Relaxed point defects in GaS (R-3m)

Each is one defect in a periodic cell, named by the atoms that it adds and removes. Nearby atoms may have rearranged, and its site needn't be the most stable one. Unless it was free, the lattice is the bulk crystal's, which may come from another functional.

Ga in place of one S atom (Ga25S23, charge +3), relaxed in r2SCAN+rVV10:
48
Lattice="-5.3826 9.3229 0 -7.1768 2.0718 -7.7518 -8.971 1.0359 7.7518" pbc="T T T"
Ga -12.72 11.301 -6.689
Ga -8.993 5.182 -6.551
Ga -10.777 8.28 -6.545
S -8.948 3.098 -5.499
S -12.564 9.35 -5.488
S -10.724 6.244 -5.412
Ga -5.314 3.12 -4.104
S -12.564 5.196 -2.388
S -7.111 2.138 -2.256
S -8.986 5.194 -2.334
S -14.359 8.321 -2.266
S -10.781 8.299 -2.335
S -7.209 8.292 -2.263
S -16.149 11.417 -2.252
S -3.687 2.138 -2.241
S -5.389 5.103 -2.246
Ga -12.632 3.14 -1.376
Ga -14.368 6.187 -1.382
Ga -10.782 6.227 -1.266
Ga -8.982 3.168 -1.219
Ga -7.229 6.201 -1.222
Ga -16.169 9.333 -1.206
Ga -12.533 9.316 -1.217
Ga -9.029 9.312 -1.222
Ga -5.412 3.122 -0.967
Ga -12.484 3.038 1.082
Ga -14.364 6.371 1.07
Ga -8.924 3.1 1.231
Ga -10.794 6.217 1.164
Ga -7.205 6.186 1.225
Ga -16.139 9.342 1.227
Ga -9.024 9.326 1.23
Ga -12.55 9.378 1.233
Ga -5.393 3.117 1.437
S -10.822 4.13 2.218
S -12.596 7.238 2.246
S -9.001 7.241 2.25
S -16.137 7.209 2.271
S -17.973 10.402 2.285
S -14.359 10.366 2.303
S -5.384 1.011 2.388
S -7.215 4.173 2.391
S -9.022 3.133 5.38
S -10.755 6.242 5.411
S -12.588 9.295 5.371
Ga -14.334 10.391 6.372
Ga -10.769 4.206 6.505
Ga -12.525 7.249 6.511

Ga in place of one S atom (Ga25S23, charge -3), relaxed in r2SCAN+rVV10:
48
Lattice="-5.3826 9.3229 0 -7.1768 2.0718 -7.7518 -8.971 1.0359 7.7518" pbc="T T T"
Ga -8.976 5.189 -6.516
Ga -10.777 8.311 -6.503
Ga -6.919 2.223 -6.374
S -9.051 3.129 -5.496
S -10.803 6.208 -5.475
S -12.607 9.258 -5.479
S -14.371 8.322 -2.396
S -7.212 8.286 -2.356
S -16.134 11.376 -2.424
S -7.18 2.106 -2.29
S -3.579 2.073 -2.269
S -9.006 5.187 -2.293
S -5.387 5.227 -2.267
S -10.789 8.285 -2.292
S -12.59 5.186 -2.248
Ga -9.044 3.088 -1.262
Ga -12.618 9.319 -1.269
Ga -16.134 9.352 -1.293
Ga -5.377 3.134 -1.239
Ga -10.815 6.207 -1.201
Ga -7.217 6.259 -1.234
Ga -8.968 9.297 -1.236
Ga -12.479 3.105 -1.085
Ga -14.372 6.281 -1.091
Ga -16.191 9.31 1.146
Ga -9.036 3.11 1.161
Ga -5.379 3.126 1.175
Ga -10.792 6.215 1.234
Ga -7.179 6.231 1.188
Ga -12.593 9.304 1.153
Ga -8.962 9.337 1.185
Ga -12.787 3.256 1.367
Ga -14.375 5.947 1.351
S -5.421 1.054 2.193
S -7.198 4.114 2.194
S -16.194 7.31 2.248
S -14.384 10.355 2.206
S -10.691 4.168 2.298
S -12.534 7.32 2.259
S -8.975 7.267 2.255
S -17.922 10.304 2.257
Ga -14.337 4.157 2.996
S -8.971 3.099 5.518
S -10.792 6.22 5.461
S -12.547 9.36 5.53
Ga -10.741 4.149 6.561
Ga -12.554 7.305 6.571
Ga -14.393 10.331 6.688

Ga in place of one S atom (Ga25S23, charge +2, atomic moments summing to 0.6 μB), relaxed in r2SCAN+rVV10:
48
Lattice="-5.3826 9.3229 0 -7.1768 2.0718 -7.7518 -8.971 1.0359 7.7518" pbc="T T T"
Ga -7.025 2.109 -6.686
Ga -8.984 5.174 -6.546
Ga -10.772 8.273 -6.537
S -8.849 3.09 -5.536
S -12.532 9.388 -5.519
S -10.73 6.228 -5.409
Ga -5.335 3.134 -4.07
S -12.56 5.193 -2.393
S -8.985 5.194 -2.313
S -14.35 8.332 -2.297
S -10.776 8.307 -2.308
S -7.221 8.284 -2.305
S -16.127 11.406 -2.308
S -7.132 2.132 -2.192
S -3.668 2.113 -2.186
S -5.4 5.132 -2.187
Ga -12.613 3.108 -1.4
Ga -14.384 6.19 -1.416
Ga -10.787 6.227 -1.258
Ga -9.011 3.165 -1.198
Ga -7.238 6.233 -1.195
Ga -16.161 9.338 -1.229
Ga -12.544 9.307 -1.198
Ga -8.998 9.294 -1.191
Ga -5.403 3.125 -0.954
Ga -12.679 3.084 1.049
Ga -14.396 6.289 1.025
Ga -8.998 3.118 1.245
Ga -10.807 6.211 1.173
Ga -7.195 6.237 1.244
Ga -12.56 9.347 1.245
Ga -16.148 9.359 1.211
Ga -8.95 9.309 1.253
Ga -5.406 3.109 1.439
S -10.925 4.124 2.203
S -16.127 7.213 2.249
S -12.638 7.197 2.232
S -9.016 7.231 2.287
S -17.981 10.417 2.264
S -14.365 10.371 2.303
S -5.369 0.993 2.371
S -7.237 4.181 2.369
S -12.585 9.274 5.337
S -9.038 3.123 5.354
S -10.758 6.234 5.415
Ga -14.345 10.364 6.372
Ga -10.755 4.198 6.52
Ga -12.517 7.261 6.526

Ga in place of one S atom (Ga25S23, charge -2, atomic moments summing to 0.5 μB), loosely relaxed in r2SCAN+rVV10:
48
Lattice="-5.3826 9.3229 0 -7.1768 2.0718 -7.7518 -8.971 1.0359 7.7518" pbc="T T T"
Ga -8.985 5.185 -6.511
Ga -10.783 8.3 -6.504
Ga -7.11 2.116 -6.324
S -9.104 3.126 -5.465
S -10.803 6.208 -5.474
S -12.627 9.217 -5.449
S -7.169 2.099 -2.356
S -14.378 8.291 -2.353
S -16.169 11.398 -2.358
S -3.584 2.085 -2.31
S -9.01 5.192 -2.312
S -5.384 5.213 -2.307
S -10.789 8.274 -2.311
S -7.184 8.302 -2.303
S -12.602 5.176 -2.206
Ga -9.004 3.093 -1.287
Ga -5.385 3.128 -1.264
Ga -7.209 6.234 -1.251
Ga -16.146 9.344 -1.275
Ga -12.603 9.331 -1.289
Ga -8.987 9.315 -1.255
Ga -10.805 6.21 -1.199
Ga -12.524 3.105 -1.058
Ga -14.367 6.269 -1.059
Ga -8.976 3.098 1.141
Ga -12.58 9.348 1.141
Ga -5.373 3.128 1.163
Ga -10.776 6.222 1.233
Ga -7.187 6.2 1.177
Ga -16.188 9.314 1.153
Ga -9 9.346 1.171
Ga -12.619 3.158 1.405
Ga -14.356 6.156 1.399
S -5.423 1.071 2.208
S -7.18 4.107 2.209
S -8.962 7.273 2.24
S -14.382 10.356 2.209
S -10.631 4.161 2.287
S -16.219 7.33 2.282
S -12.493 7.374 2.28
S -17.921 10.274 2.288
Ga -14.34 4.163 2.668
S -10.793 6.219 5.463
S -8.96 3.1 5.566
S -12.565 9.367 5.563
Ga -10.761 4.15 6.56
Ga -12.567 7.286 6.565
Ga -14.388 10.347 6.718

S in place of one Ga atom (Ga23S25, charge +1), loosely relaxed in r2SCAN+rVV10:
48
Lattice="-5.3826 9.3229 0 -7.1768 2.0718 -7.7518 -8.971 1.0359 7.7518" pbc="T T T"
S -7.176 2.317 -6.86
Ga -8.946 5.258 -6.658
Ga -10.856 8.241 -6.338
S -8.773 3.062 -5.748
S -10.694 6.062 -5.424
S -12.532 8.995 -5.086
S -7.173 2.106 -2.259
S -3.619 2.098 -2.309
S -12.537 5.211 -2.303
S -10.768 8.29 -2.284
S -14.374 8.362 -2.292
S -16.121 11.438 -2.322
S -8.908 5.22 -2.2
S -5.38 5.2 -2.218
S -7.188 8.294 -2.173
Ga -12.5 3.154 -1.251
Ga -14.339 6.285 -1.307
Ga -8.969 3.122 -1.177
Ga -5.393 3.121 -1.162
Ga -10.742 6.235 -1.195
Ga -16.167 9.38 -1.209
Ga -12.557 9.351 -1.217
Ga -9.03 9.365 -1.23
Ga -7.123 6.191 -1.029
Ga -14.38 6.305 1.106
Ga -12.492 2.991 1.156
Ga -10.771 6.184 1.229
Ga -9.046 9.187 1.17
Ga -16.158 9.336 1.225
Ga -12.557 9.296 1.224
Ga -8.991 3.064 1.252
Ga -5.372 3.053 1.27
Ga -7.045 6.181 1.41
S -14.545 4.087 2.024
S -5.343 0.962 2.326
S -7.203 4.029 2.329
S -10.833 4.123 2.315
S -16.151 7.242 2.254
S -12.597 7.199 2.279
S -8.971 7.202 2.324
S -17.932 10.34 2.341
S -14.354 10.315 2.318
S -8.982 3.289 5.28
S -10.83 6.338 5.478
S -12.569 9.342 5.58
Ga -8.984 1.232 6.135
Ga -10.803 4.235 6.434
Ga -12.612 7.237 6.714

S in place of one Ga atom (Ga23S25, charge -1), loosely relaxed in r2SCAN+rVV10:
48
Lattice="-5.3826 9.3229 0 -7.1768 2.0718 -7.7518 -8.971 1.0359 7.7518" pbc="T T T"
S -12.796 11.364 -7.165
Ga -8.867 5.222 -6.683
Ga -10.831 8.272 -6.343
S -8.754 2.997 -5.903
S -10.65 6.055 -5.496
S -12.523 8.953 -5.075
S -7.307 8.211 -2.474
S -7.207 2.093 -2.319
S -3.591 2.066 -2.307
S -10.824 8.26 -2.299
S -12.584 5.188 -2.237
S -8.96 5.187 -2.216
S -5.392 5.226 -2.237
S -14.421 8.295 -2.191
S -16.217 11.446 -2.209
Ga -9.011 9.282 -1.301
Ga -8.981 3.1 -1.183
Ga -5.399 3.117 -1.248
Ga -10.777 6.216 -1.178
Ga -16.211 9.366 -1.158
Ga -12.584 9.357 -1.233
Ga -12.618 3.171 -1.058
Ga -14.387 6.196 -1.133
Ga -7.162 6.257 -1.127
Ga -8.971 9.241 1.115
Ga -8.936 3.081 1.227
Ga -5.328 3.083 1.183
Ga -12.521 9.34 1.193
Ga -14.312 6.099 1.32
Ga -10.721 6.216 1.252
Ga -7.011 6.264 1.327
Ga -16.167 9.332 1.265
Ga -12.642 3.192 1.39
S -5.303 1.015 2.244
S -7.135 4.067 2.238
S -10.678 4.148 2.295
S -16.133 7.232 2.271
S -12.511 7.309 2.253
S -8.915 7.26 2.296
S -14.328 10.333 2.294
S -17.935 10.364 2.343
S -14.12 4.307 2.624
S -8.971 3.269 5.276
S -10.855 6.344 5.487
S -12.623 9.37 5.578
Ga -14.564 10.495 6.104
Ga -10.772 4.225 6.416
Ga -12.643 7.294 6.702

S in place of one Ga atom (Ga23S25, charge -3), loosely relaxed in r2SCAN+rVV10:
48
Lattice="-5.3826 9.3229 0 -7.1768 2.0718 -7.7518 -8.971 1.0359 7.7518" pbc="T T T"
Ga -8.93 4.965 -6.488
Ga -10.949 8.464 -6.488
S -10.733 6.247 -5.672
S -9.2 3.221 -5.133
S -12.59 9.062 -5.103
S -7.175 2.07 -2.371
S -7.256 8.252 -2.397
S -12.568 5.178 -2.261
S -3.568 2.036 -2.247
S -8.943 5.204 -2.188
S -5.415 5.22 -2.233
S -14.392 8.258 -2.204
S -10.737 8.299 -2.194
S -16.182 11.367 -2.23
Ga -12.66 3.096 -1.171
Ga -8.956 3.066 -1.249
Ga -5.397 3.097 -1.244
Ga -14.422 6.116 -1.157
Ga -10.779 6.208 -1.165
Ga -16.187 9.303 -1.162
Ga -12.584 9.355 -1.24
Ga -7.148 6.298 -1.102
Ga -8.902 9.321 -1.108
S -15.798 3.249 0.389
Ga -8.954 3.083 1.158
Ga -5.371 3.121 1.173
Ga -10.761 6.224 1.244
Ga -16.226 9.292 1.249
Ga -12.575 9.362 1.167
Ga -12.781 3.164 1.27
Ga -14.422 6.008 1.279
Ga -7.074 6.327 1.345
Ga -8.844 9.375 1.342
S -5.428 1.06 2.217
S -10.722 4.109 2.171
S -7.191 4.109 2.198
S -12.576 7.312 2.17
S -16.172 7.21 2.274
S -8.989 7.253 2.329
S -14.394 10.343 2.251
S -18 10.374 2.278
S -13.958 4.379 2.724
S -8.965 3.23 5.221
S -12.436 9.252 5.213
S -10.822 6.179 5.591
Ga -14.292 10.378 6.057
Ga -10.701 4.043 6.583
Ga -12.613 7.352 6.587

S in place of one Ga atom (Ga23S25, charge -5), loosely relaxed in r2SCAN+rVV10:
48
Lattice="-5.3826 9.3229 0 -7.1768 2.0718 -7.7518 -8.971 1.0359 7.7518" pbc="T T T"
Ga -8.926 4.963 -6.462
Ga -10.976 8.487 -6.454
S -10.703 6.243 -5.634
S -9.108 3.225 -5.092
S -12.549 8.954 -4.941
S -7.133 8.386 -2.882
S -7.16 2.105 -2.332
S -8.996 5.147 -2.301
S -10.77 8.314 -2.277
S -3.602 2.01 -2.168
S -12.551 5.203 -2.222
S -5.5 5.289 -2.165
S -16.175 11.372 -2.177
S -14.404 8.286 -2.138
Ga -8.932 3.123 -1.252
Ga -12.531 9.382 -1.255
Ga -12.65 3.117 -1.188
Ga -5.354 3.175 -1.225
Ga -14.398 6.141 -1.164
Ga -10.641 6.285 -1.184
Ga -16.237 9.3 -1.125
Ga -7.538 6.625 -1.029
Ga -8.776 8.797 -1.046
S -5.462 8.957 0.269
Ga -8.896 3.132 1.156
Ga -5.379 3.136 1.2
Ga -10.641 6.288 1.223
Ga -12.497 9.392 1.151
Ga -12.717 3.198 1.253
Ga -14.359 6.092 1.269
Ga -6.987 6.317 1.347
Ga -16.228 9.318 1.269
Ga -8.759 9.42 1.32
S -10.709 4.144 2.158
S -12.525 7.322 2.154
S -14.358 10.363 2.177
S -5.404 1.08 2.264
S -7.183 4.051 2.319
S -16.138 7.23 2.259
S -17.995 10.426 2.271
S -8.948 7.284 2.401
S -14.113 4.318 2.571
S -12.389 9.251 5.224
S -8.955 3.232 5.3
S -10.862 6.163 5.665
Ga -14.366 10.3 5.923
Ga -10.771 3.987 6.613
Ga -12.721 7.371 6.625

S in place of one Ga atom (Ga23S25, charge -2, atomic moments summing to 0.6 μB), loosely relaxed in r2SCAN+rVV10:
48
Lattice="-5.3826 9.3229 0 -7.1768 2.0718 -7.7518 -8.971 1.0359 7.7518" pbc="T T T"
S -12.639 11.076 -7.273
Ga -8.908 5.087 -6.56
Ga -10.894 8.38 -6.397
S -10.683 6.161 -5.552
S -8.892 3.077 -5.507
S -12.562 8.903 -5.016
S -7.307 8.231 -2.481
S -7.187 2.09 -2.332
S -3.585 2.07 -2.279
S -12.576 5.2 -2.256
S -10.78 8.298 -2.251
S -8.962 5.197 -2.235
S -5.395 5.232 -2.237
S -14.408 8.287 -2.184
S -16.195 11.421 -2.241
Ga -8.972 3.103 -1.226
Ga -5.393 3.122 -1.23
Ga -10.77 6.224 -1.19
Ga -8.95 9.31 -1.213
Ga -16.202 9.354 -1.158
Ga -12.576 9.365 -1.224
Ga -12.633 3.138 -1.14
Ga -14.391 6.178 -1.139
Ga -7.162 6.291 -1.138
Ga -8.949 3.093 1.183
Ga -5.351 3.124 1.197
Ga -10.719 6.238 1.23
Ga -8.871 9.334 1.221
Ga -12.53 9.365 1.195
Ga -12.703 3.192 1.316
Ga -14.345 6.103 1.31
Ga -7.028 6.334 1.31
Ga -16.202 9.333 1.258
S -5.34 1.052 2.24
S -10.715 4.143 2.221
S -7.181 4.094 2.215
S -12.524 7.314 2.221
S -16.149 7.247 2.27
S -8.941 7.276 2.304
S -17.967 10.395 2.318
S -14.36 10.35 2.267
S -14.12 4.319 2.608
S -8.97 3.224 5.314
S -12.511 9.313 5.355
S -10.831 6.261 5.549
Ga -14.433 10.387 6.099
Ga -10.754 4.144 6.528
Ga -12.634 7.346 6.651

S in place of one Ga atom (Ga23S25, charge -4, atomic moments summing to 0.5 μB), loosely relaxed in r2SCAN+rVV10:
48
Lattice="-5.3826 9.3229 0 -7.1768 2.0718 -7.7518 -8.971 1.0359 7.7518" pbc="T T T"
S -12.607 10.945 -7.433
Ga -8.935 4.987 -6.445
Ga -10.968 8.489 -6.44
S -10.709 6.244 -5.613
S -9.106 3.212 -5.123
S -12.557 8.944 -4.936
S -7.226 8.316 -2.707
S -7.165 2.102 -2.336
S -8.989 5.167 -2.291
S -3.593 2.018 -2.183
S -12.555 5.207 -2.244
S -5.49 5.29 -2.174
S -14.418 8.274 -2.176
S -10.749 8.315 -2.243
S -16.186 11.374 -2.209
Ga -8.954 3.112 -1.257
Ga -12.566 9.368 -1.261
Ga -12.644 3.119 -1.189
Ga -5.384 3.162 -1.21
Ga -14.394 6.15 -1.16
Ga -10.687 6.254 -1.189
Ga -7.355 6.505 -1.085
Ga -8.815 9.099 -1.122
Ga -16.233 9.304 -1.146
Ga -12.522 9.381 1.145
Ga -8.927 3.117 1.158
Ga -5.369 3.143 1.209
Ga -10.656 6.277 1.217
Ga -12.715 3.2 1.261
Ga -14.353 6.103 1.278
Ga -6.988 6.361 1.335
Ga -16.225 9.33 1.256
Ga -8.724 9.365 1.303
S -5.375 1.052 2.197
S -10.717 4.15 2.175
S -12.521 7.321 2.166
S -14.363 10.358 2.213
S -7.195 4.078 2.268
S -16.138 7.247 2.26
S -17.986 10.426 2.282
S -8.932 7.277 2.377
S -14.133 4.312 2.56
S -12.408 9.258 5.225
S -8.967 3.204 5.321
S -10.859 6.16 5.63
Ga -14.35 10.3 5.986
Ga -10.755 4.026 6.628
Ga -12.686 7.373 6.639

One interstitial Ga atom (Ga65S64, charge +2, atomic moments summing to 0.7 μB), relaxed in r2SCAN+rVV10:
129
Lattice="-14.3536 0 0 -7.1768 -12.4306 0 -7.1768 -4.1435 15.5037" pbc="T T T"
Ga -17.944 -12.436 1.236
Ga -19.742 -9.319 1.237
Ga -16.148 -9.319 1.236
Ga -12.565 -9.317 1.244
Ga -8.974 -9.318 1.245
Ga -14.357 -6.216 1.243
Ga -10.769 -6.213 1.239
Ga -7.18 -6.217 1.244
Ga -12.561 -3.108 1.243
Ga -8.977 -3.106 1.243
Ga -21.535 -12.432 1.268
Ga -14.35 -12.43 1.27
Ga -10.765 -12.418 1.345
Ga -17.941 -6.216 1.27
Ga -16.139 -3.113 1.343
Ga -5.392 -3.113 1.347
S -19.732 -11.391 2.303
S -16.153 -11.39 2.304
S -12.577 -11.379 2.345
S -8.954 -11.38 2.346
S -17.943 -8.294 2.311
S -14.357 -8.284 2.31
S -10.769 -8.285 2.31
S -7.179 -8.285 2.309
S -16.149 -5.198 2.348
S -12.565 -5.177 2.308
S -8.971 -5.176 2.308
S -5.383 -5.2 2.346
S -14.338 -2.06 2.347
S -10.769 -2.071 2.309
S -7.197 -2.059 2.344
S -3.587 -2.069 2.375
S -21.526 -12.434 5.442
S -17.94 -12.424 5.441
S -14.351 -12.433 5.443
S -10.761 -12.433 5.442
S -19.73 -9.328 5.448
S -16.151 -9.327 5.449
S -12.576 -9.337 5.406
S -8.953 -9.338 5.407
S -17.938 -6.216 5.443
S -14.369 -6.228 5.405
S -10.766 -6.218 5.377
S -7.156 -6.228 5.408
S -16.142 -3.111 5.444
S -12.558 -3.089 5.404
S -8.97 -3.087 5.406
S -5.381 -3.112 5.444
Ga -10.765 -8.3 6.407
Ga -12.568 -5.174 6.409
Ga -8.961 -5.175 6.405
Ga -19.735 -11.399 6.516
Ga -16.142 -11.399 6.515
Ga -12.556 -11.4 6.508
Ga -8.965 -11.401 6.508
Ga -17.94 -8.282 6.516
Ga -14.349 -8.286 6.484
Ga -7.179 -8.288 6.483
Ga -16.145 -5.18 6.509
Ga -5.376 -5.181 6.509
Ga -14.35 -2.071 6.509
Ga -10.765 -2.072 6.482
Ga -7.173 -2.07 6.508
Ga -3.584 -2.074 6.513
Ga -10.772 -8.35 8.824
Ga -12.615 -5.147 8.824
Ga -8.925 -5.146 8.82
Ga -25.126 -14.505 8.945
Ga -21.535 -14.498 8.943
Ga -14.361 -14.496 8.942
Ga -17.949 -14.421 8.928
Ga -23.325 -11.401 8.941
Ga -16.159 -11.393 8.949
Ga -12.574 -11.401 8.94
Ga -21.47 -8.328 8.93
Ga -17.944 -8.297 8.95
Ga -14.425 -8.326 8.93
Ga -19.737 -5.186 8.942
Ga -16.159 -5.187 8.942
Ga -19.734 -11.396 8.951
S -12.528 -7.23 9.919
S -9.011 -7.228 9.912
S -10.768 -4.178 9.915
S -23.329 -13.467 10.018
S -19.742 -13.465 10.034
S -16.154 -13.462 10.03
S -12.568 -13.466 10.018
S -21.533 -10.361 10.026
S -17.947 -10.36 10.032
S -14.361 -10.36 10.028
S -10.772 -10.344 9.999
S -19.737 -7.256 10.026
S -16.154 -7.253 10.032
S -14.344 -4.153 10.003
S -7.197 -4.152 10
S -17.948 -4.147 10.017
Ga -10.765 -6.215 11.628
S -25.113 -14.501 13.224
S -21.527 -14.5 13.23
S -14.345 -14.501 13.228
S -23.318 -11.396 13.222
S -19.732 -11.394 13.238
S -16.138 -11.395 13.238
S -12.552 -11.4 13.226
S -17.936 -8.283 13.238
S -19.729 -5.177 13.224
S -16.146 -5.174 13.23
S -17.935 -14.517 13.256
S -21.54 -8.277 13.253
S -14.332 -8.278 13.256
S -10.762 -8.253 13.34
S -12.519 -5.202 13.344
S -9.002 -5.2 13.337
Ga -23.326 -13.465 14.305
Ga -19.735 -13.46 14.315
Ga -16.133 -13.46 14.316
Ga -12.547 -13.468 14.307
Ga -21.525 -10.363 14.313
Ga -17.934 -10.356 14.311
Ga -14.345 -10.365 14.314
Ga -10.758 -10.44 14.327
Ga -19.724 -7.244 14.314
Ga -16.147 -7.245 14.314
Ga -17.94 -4.134 14.306
Ga -14.414 -4.103 14.326
Ga -7.105 -4.105 14.326
Ga -12.605 -7.284 14.436
Ga -8.915 -7.284 14.431
Ga -10.758 -4.08 14.432
